Relaxed structures: Im-3m Na(100) on Pm-3m LaMg(100)

8 cells of Na(100) on 9 of LaMg(100), with [011] along [010]; the film is strained by +0.5% and +0.5% in the plane and −0.1% along its normal. The learned potential PET-MAD placed the film on the substrate, for up to three pairs of terminations. DFT then relaxed up to 6 Å on each side of the interface, with the rest of the substrate held and the rest of the film rigid, and the same atoms of each slab alone.

The interface (La27Mg27Na48), relaxed in r2SCAN+rVV10:
102
Lattice="11.8903 0 0 0 11.8903 0 0 0 35.84" pbc="T T F"
La 3.96 3.962 6.891
La 7.923 3.962 6.891
La 11.886 3.962 6.891
La 3.96 7.925 6.891
La 7.923 7.925 6.891
La 11.886 7.925 6.891
La 3.96 11.889 6.891
La 7.923 11.889 6.891
La 11.886 11.889 6.891
Mg 1.98 1.981 8.735
Mg 5.944 1.981 8.735
Mg 9.907 1.981 8.735
Mg 1.98 5.944 8.735
Mg 5.944 5.944 8.735
Mg 9.907 5.944 8.735
Mg 1.98 9.908 8.735
Mg 5.944 9.908 8.735
Mg 9.907 9.908 8.735
La 3.959 0.001 10.704
La 7.922 0.001 10.704
La 11.886 0.001 10.704
La 3.959 3.964 10.704
La 7.922 3.964 10.704
La 11.886 3.964 10.704
La 3.959 7.928 10.704
La 7.922 7.928 10.704
La 11.886 7.928 10.704
Mg 1.978 1.984 12.644
Mg 5.939 1.985 12.635
Mg 9.904 1.982 12.635
Mg 1.978 5.946 12.635
Mg 9.889 5.961 12.616
Mg 1.975 9.911 12.635
Mg 5.956 9.894 12.615
Mg 5.944 5.949 12.67
Mg 9.901 9.907 12.67
La 0.031 0.039 14.469
La 3.923 3.931 14.471
La 7.869 0.019 14.572
La 7.976 3.946 14.573
La 11.83 4.021 14.632
La 0.013 7.876 14.572
La 7.922 7.928 14.571
La 3.94 7.982 14.572
La 4.014 11.835 14.63
Mg 5.841 5.849 16.448
Mg 10.006 10.014 16.448
Mg 10.026 1.825 16.587
Mg 1.978 1.981 16.555
Mg 5.814 2.141 16.584
Mg 2.134 5.827 16.586
Mg 1.819 10.037 16.582
Mg 9.753 6.095 16.78
Mg 6.09 9.758 16.779
Na 7.614 0.223 18.418
Na 8.219 3.742 18.421
Na 0.215 7.636 18.416
Na 3.734 8.238 18.421
Na 0.029 0.035 18.62
Na 3.925 3.935 18.614
Na 3.83 0.132 18.925
Na 0.117 3.846 18.909
Na 9.085 9.101 19.247
Na 6.733 6.747 19.263
Na 9.756 6.094 20.808
Na 6.08 9.766 20.815
Na 9.46 0.68 21.08
Na 6.364 3.284 21.082
Na 3.253 6.382 21.074
Na 0.647 9.472 21.092
Na 0.716 0.736 22.621
Na 3.212 3.235 22.616
Na 6.483 6.507 22.874
Na 9.322 9.348 22.875
Na 6.322 0.482 23.032
Na 9.494 3.488 23.028
Na 0.46 6.341 23.039
Na 3.465 9.517 23.024
Na 3.448 0.498 25.264
Na 9.393 0.498 25.264
Na 0.475 3.47 25.264
Na 6.42 3.47 25.264
Na 3.448 6.443 25.264
Na 9.393 6.443 25.264
Na 0.475 9.415 25.264
Na 6.42 9.415 25.264
Na 0.467 0.487 27.337
Na 6.412 0.487 27.337
Na 3.439 3.46 27.337
Na 9.384 3.46 27.337
Na 0.467 6.432 27.337
Na 6.412 6.432 27.337
Na 3.439 9.405 27.337
Na 9.384 9.405 27.337
Na 3.44 0.49 29.439
Na 9.386 0.49 29.439
Na 0.468 3.463 29.439
Na 6.413 3.463 29.439
Na 3.44 6.435 29.439
Na 9.386 6.435 29.439
Na 0.468 9.408 29.439
Na 6.413 9.408 29.439

The strained slab of Im-3m Na(100) alone (Na48), relaxed in r2SCAN+rVV10:
48
Lattice="11.8903 0 0 0 11.8903 0 0 0 24" pbc="T T F"
Na 0.47 0.494 6.527
Na 6.415 0.494 6.527
Na 3.443 3.467 6.527
Na 9.388 3.467 6.527
Na 0.47 6.439 6.527
Na 6.415 6.439 6.527
Na 3.443 9.412 6.527
Na 9.388 9.412 6.527
Na 3.441 0.494 8.705
Na 9.387 0.494 8.705
Na 0.469 3.467 8.705
Na 6.414 3.467 8.705
Na 3.441 6.439 8.705
Na 9.387 6.439 8.705
Na 0.469 9.412 8.705
Na 6.414 9.412 8.705
Na 0.468 0.494 10.851
Na 6.413 0.494 10.851
Na 3.441 3.467 10.851
Na 9.386 3.467 10.851
Na 0.468 6.439 10.851
Na 6.413 6.439 10.851
Na 3.441 9.412 10.851
Na 9.386 9.412 10.851
Na 3.442 0.496 13.052
Na 9.387 0.496 13.052
Na 0.469 3.468 13.052
Na 6.415 3.468 13.052
Na 3.442 6.441 13.052
Na 9.387 6.441 13.052
Na 0.469 9.414 13.052
Na 6.415 9.414 13.052
Na 0.461 0.485 15.126
Na 6.406 0.485 15.126
Na 3.434 3.458 15.126
Na 9.379 3.458 15.126
Na 0.461 6.43 15.126
Na 6.406 6.43 15.126
Na 3.434 9.403 15.126
Na 9.379 9.403 15.126
Na 3.435 0.488 17.227
Na 9.38 0.488 17.227
Na 0.462 3.461 17.227
Na 6.407 3.461 17.227
Na 3.435 6.433 17.227
Na 9.38 6.433 17.227
Na 0.462 9.406 17.227
Na 6.407 9.406 17.227

The interface (La27Mg27Na48), relaxed in r2SCAN+rVV10:
102
Lattice="11.8903 0 0 0 11.8903 0 0 0 35.84" pbc="T T F"
Mg 1.984 1.974 6.536
Mg 5.947 1.974 6.536
Mg 9.911 1.974 6.536
Mg 1.984 5.938 6.536
Mg 5.947 5.938 6.536
Mg 9.911 5.938 6.536
Mg 1.984 9.901 6.536
Mg 5.947 9.901 6.536
Mg 9.911 9.901 6.536
La 0 3.959 8.511
La 3.964 3.959 8.511
La 7.927 3.959 8.511
La 0 7.923 8.511
La 3.964 7.923 8.511
La 7.927 7.923 8.511
La 0 11.886 8.511
La 3.964 11.886 8.511
La 7.927 11.886 8.511
Mg 1.984 1.979 10.495
Mg 5.948 1.979 10.495
Mg 9.911 1.979 10.495
Mg 1.984 5.942 10.495
Mg 5.948 5.942 10.495
Mg 9.911 5.942 10.495
Mg 1.984 9.906 10.495
Mg 5.948 9.906 10.495
Mg 9.911 9.906 10.495
La 0.018 3.946 12.389
La 3.97 3.948 12.414
La 7.907 3.951 12.415
La 0.012 7.948 12.415
La 3.971 7.949 12.443
La 7.911 7.945 12.439
La 0.015 11.883 12.415
La 7.907 11.883 12.443
La 3.974 11.88 12.457
Mg 9.934 5.921 14.197
Mg 1.98 1.984 14.331
Mg 9.938 1.976 14.262
Mg 1.989 5.918 14.259
Mg 5.907 5.916 14.343
Mg 9.94 9.948 14.349
Mg 5.924 2.005 14.379
Mg 1.959 9.93 14.381
Mg 5.943 9.912 14.43
La 8.011 7.842 16.134
La 7.971 0.077 16.229
La 8.025 3.994 16.157
La 11.853 4.005 16.159
La 11.866 7.827 16.157
La 3.891 7.881 16.229
La 3.94 0.025 16.289
La 0 0.075 16.263
La 3.892 3.967 16.257
Na 5.843 5.931 18.715
Na 6.22 9.641 18.691
Na 9.92 10.006 18.706
Na 6.288 2.196 18.828
Na 1.771 9.563 18.831
Na 1.752 2.231 18.92
Na 9.913 5.949 19.002
Na 9.947 2.247 19.439
Na 1.732 5.912 19.448
Na 4.01 11.841 20.124
Na 4.215 3.499 21.03
Na 4.221 8.207 20.967
Na 0.455 11.664 21.002
Na 7.663 11.651 20.962
Na 7.392 5.714 21.536
Na 10.17 8.478 21.535
Na 10.637 5.238 22.864
Na 1.293 2.682 22.967
Na 7.228 2.591 23.106
Na 1.398 8.669 23.107
Na 7.022 8.858 23.217
Na 4.224 11.664 23.389
Na 4.147 5.787 23.479
Na 10.089 11.727 23.479
Na 4.227 2.734 25.586
Na 10.173 2.734 25.586
Na 1.255 5.706 25.586
Na 7.2 5.706 25.586
Na 4.227 8.679 25.586
Na 10.173 8.679 25.586
Na 1.255 11.652 25.586
Na 7.2 11.652 25.586
Na 1.246 2.723 27.659
Na 7.192 2.723 27.659
Na 4.219 5.696 27.659
Na 10.164 5.696 27.659
Na 1.246 8.668 27.659
Na 7.192 8.668 27.659
Na 4.219 11.641 27.659
Na 10.164 11.641 27.659
Na 4.22 2.726 29.761
Na 10.165 2.726 29.761
Na 1.248 5.699 29.761
Na 7.193 5.699 29.761
Na 4.22 8.671 29.761
Na 10.165 8.671 29.761
Na 1.248 11.644 29.761
Na 7.193 11.644 29.761
